Relaxed crystal structures

CsLiNpS3 (Cmcm), relaxed in r2SCAN:
{"group": "Cmcm", "cell": {"a": 4.112, "b": 15.105, "c": 10.564}, "sites": [["Cs", "4c", 0, 0.2622, 0.25], ["Li", "4c", 0, 0.5391, 0.25], ["Np", "4a", 0, 0, 0], ["S", "4c", 0, 0.9553, 0.25], ["S", "8f", 0, 0.3875, 0.5489]]}

CsNaNpS3 (Cmcm), relaxed in r2SCAN:
{"group": "Cmcm", "cell": {"a": 4.19, "b": 15.255, "c": 11.036}, "sites": [["Cs", "4c", 0, 0.2772, 0.25], ["Na", "4c", 0, 0.5659, 0.25], ["Np", "4a", 0, 0, 0], ["S", "4c", 0, 0.9642, 0.25], ["S", "8f", 0, 0.3861, 0.5249]]}

CsMgNpS3 (Cmcm), relaxed in r2SCAN:
{"group": "Cmcm", "cell": {"a": 4.22, "b": 15.416, "c": 11.131}, "sites": [["Cs", "4c", 0, 0.2616, 0.25], ["Mg", "4c", 0, 0.5383, 0.25], ["Np", "4a", 0, 0, 0], ["S", "4c", 0, 0.9522, 0.25], ["S", "8f", 0, 0.3856, 0.5617]]}

CsMgNpSe2S (Cmcm), relaxed in r2SCAN:
{"group": "Cmcm", "cell": {"a": 4.326, "b": 15.75, "c": 11.215}, "sites": [["Cs", "4c", 0, 0.2675, 0.25], ["Mg", "4c", 0, 0.5399, 0.25], ["Np", "4a", 0, 0, 0], ["S", "4c", 0, 0.9586, 0.25], ["Se", "8f", 0, 0.3784, 0.5555]]}

CsLiNpSe2S (Cmcm), relaxed in r2SCAN:
{"group": "Cmcm", "cell": {"a": 4.25, "b": 15.514, "c": 10.66}, "sites": [["Cs", "4c", 0, 0.2651, 0.25], ["Li", "4c", 0, 0.5346, 0.25], ["Np", "4a", 0, 0, 0], ["S", "4c", 0, 0.9587, 0.25], ["Se", "8f", 0, 0.3828, 0.5469]]}
